Relaxed surfaces of GaLiCsRbAs2 (Pbcm)

Miller indices refer to the conventional cell with roughly a = 15.9 Å, b = 6.2 Å, c = 12.4 Å. A slab's termination, or an adsorbate's site, needn't be the most stable one. Unless it was free, the lattice is the bulk crystal's, which may come from another functional.

A (100) slab (16 As, 8 Cs, 8 Ga, 8 Li and 8 Rb atoms), relaxed in r2SCAN+rVV10:
48
Lattice="6.2046 0 0 0 12.3622 0 0 0 29.9811" pbc="T T F"
Cs 4.653 0 7.909
Cs 1.735 3.091 7.872
Cs 4.653 6.181 7.909
Cs 1.367 9.272 7.872
As 1.551 0 9.569
As 4.887 3.091 9.573
As 1.551 6.181 9.569
As 4.42 9.272 9.573
Ga 6.202 1.454 10.974
Li 3.096 1.617 10.964
Li 3.096 4.564 10.964
Ga 6.202 4.727 10.974
Ga 3.105 7.635 10.974
Li 0.006 7.799 10.964
Li 0.006 10.745 10.964
Ga 3.105 10.908 10.974
As 4.653 0 12.39
As 1.31 3.091 12.383
As 4.653 6.181 12.39
As 1.793 9.272 12.383
Rb 1.551 0 13.785
Rb 4.447 3.091 13.782
Rb 1.551 6.181 13.785
Rb 4.86 9.272 13.782
Rb 4.653 0 16.196
Rb 1.345 3.091 16.199
Rb 4.653 6.181 16.196
Rb 1.758 9.272 16.199
As 1.551 0 17.591
As 4.412 3.091 17.598
As 1.551 6.181 17.591
As 4.895 9.272 17.598
Ga 3.099 1.454 19.007
Li 6.199 1.617 19.017
Li 6.199 4.564 19.017
Ga 3.099 4.727 19.007
Ga 0.003 7.635 19.007
Li 3.108 7.799 19.017
Li 3.108 10.745 19.017
Ga 0.003 10.908 19.007
As 4.653 0 20.412
As 1.785 3.091 20.408
As 4.653 6.181 20.412
As 1.317 9.272 20.408
Cs 1.551 0 22.072
Cs 4.838 3.091 22.109
Cs 1.551 6.181 22.072
Cs 4.469 9.272 22.109

A (100) slab (16 As, 8 Cs, 8 Ga, 8 Li and 8 Rb atoms), relaxed in r2SCAN+rVV10:
48
Lattice="6.2046 0 0 0 12.3622 0 0 0 30.1211" pbc="T T F"
Rb 4.653 0 7.895
Rb 1.378 3.091 7.884
Rb 4.653 6.181 7.895
Rb 1.725 9.272 7.884
As 1.551 0 9.317
As 4.425 3.091 9.328
As 1.551 6.181 9.317
As 4.882 9.272 9.328
Ga 3.102 1.454 10.727
Li 0.004 1.617 10.736
Li 0.004 4.564 10.736
Ga 3.102 4.727 10.727
Ga 0 7.635 10.727
Li 3.098 7.798 10.736
Li 3.098 10.745 10.736
Ga 0 10.908 10.727
As 4.653 0 12.135
As 1.795 3.091 12.135
As 4.653 6.181 12.135
As 1.308 9.272 12.135
Cs 1.551 0 13.76
Cs 4.865 3.091 13.778
Cs 1.551 6.181 13.76
Cs 4.442 9.272 13.778
Cs 1.762 3.091 16.343
Cs 1.34 9.272 16.343
Cs 4.653 0 16.361
Cs 4.653 6.181 16.361
As 1.551 0 17.986
As 4.897 3.091 17.986
As 1.551 6.181 17.986
As 4.41 9.272 17.986
Ga 0 1.454 19.394
Li 3.107 1.617 19.385
Li 3.107 4.564 19.385
Ga 0 4.727 19.394
Ga 3.103 7.635 19.394
Li 6.2 7.798 19.385
Li 6.2 10.745 19.385
Ga 3.103 10.908 19.394
As 4.653 0 20.805
As 1.322 3.091 20.793
As 4.653 6.181 20.805
As 1.78 9.272 20.793
Rb 1.551 0 22.226
Rb 4.48 3.091 22.237
Rb 1.551 6.181 22.226
Rb 4.827 9.272 22.237

A (100) slab (32 As, 16 Cs, 16 Ga, 16 Li and 16 Rb atoms), relaxed in r2SCAN+rVV10 with the first 48 atoms held:
96
Lattice="6.2046 0 0 0 12.3622 0 0 0 45.9843" pbc="T T F"
Rb 4.653 0 16.122
Rb 1.346 3.091 16.136
Rb 4.653 6.181 16.122
Rb 1.757 9.272 16.136
As 1.551 0 17.466
As 4.421 3.091 17.476
As 1.551 6.181 17.466
As 4.886 9.272 17.476
Ga 3.1 1.455 18.854
Li 6.2 1.618 18.858
Li 6.2 4.563 18.858
Ga 3.1 4.727 18.854
Ga 0.002 7.636 18.854
Li 3.107 7.799 18.858
Li 3.107 10.744 18.858
Ga 0.002 10.908 18.854
As 4.653 0 20.238
As 1.778 3.091 20.229
As 4.653 6.181 20.238
As 1.324 9.272 20.229
Cs 1.551 0 21.782
Cs 4.854 3.091 21.791
Cs 1.551 6.181 21.782
Cs 4.452 9.272 21.791
Cs 4.653 0 24.203
Cs 1.752 3.091 24.193
Cs 4.653 6.181 24.203
Cs 1.35 9.272 24.193
As 1.551 0 25.746
As 1.551 6.181 25.746
As 4.881 3.091 25.755
As 4.426 9.272 25.755
Ga 6.202 1.455 27.13
Li 3.098 1.618 27.126
Li 3.098 4.563 27.126
Ga 6.202 4.727 27.13
Ga 3.105 7.636 27.13
Li 0.004 7.799 27.126
Li 0.004 10.744 27.126
Ga 3.105 10.908 27.13
As 4.653 0 28.518
As 1.318 3.091 28.509
As 4.653 6.181 28.518
As 1.784 9.272 28.509
Rb 4.448 3.091 29.848
Rb 4.859 9.272 29.848
Rb 1.551 0 29.863
Rb 1.551 6.181 29.863
Cs 4.653 0 7.823
Cs 1.734 3.091 7.785
Cs 4.653 6.181 7.823
Cs 1.368 9.272 7.785
As 1.551 0 9.481
As 4.886 3.091 9.485
As 1.551 6.181 9.481
As 4.421 9.272 9.485
Ga 6.201 1.454 10.885
Li 3.096 1.618 10.876
Li 3.096 4.563 10.876
Ga 6.201 4.727 10.885
Ga 3.106 7.635 10.885
Li 0.007 7.799 10.876
Li 0.007 10.744 10.876
Ga 3.106 10.908 10.885
As 4.653 0 12.299
As 1.31 3.091 12.293
As 4.653 6.181 12.299
As 1.793 9.272 12.293
Rb 1.551 0 13.689
Rb 4.447 3.091 13.684
Rb 1.551 6.181 13.689
Rb 4.859 9.272 13.684
Rb 4.653 0 32.296
Rb 1.345 3.091 32.3
Rb 4.653 6.181 32.296
Rb 1.757 9.272 32.3
As 1.551 0 33.685
As 4.412 3.091 33.692
As 1.551 6.181 33.685
As 4.895 9.272 33.692
Ga 3.099 1.454 35.099
Li 6.198 1.618 35.109
Li 6.198 4.563 35.109
Ga 3.099 4.727 35.099
Ga 0.003 7.635 35.099
Li 3.109 7.799 35.109
Li 3.109 10.744 35.109
Ga 0.003 10.908 35.099
As 4.653 0 36.503
As 1.784 3.091 36.499
As 4.653 6.181 36.503
As 1.319 9.272 36.499
Cs 1.551 0 38.161
Cs 4.836 3.091 38.199
Cs 1.551 6.181 38.161
Cs 4.471 9.272 38.199
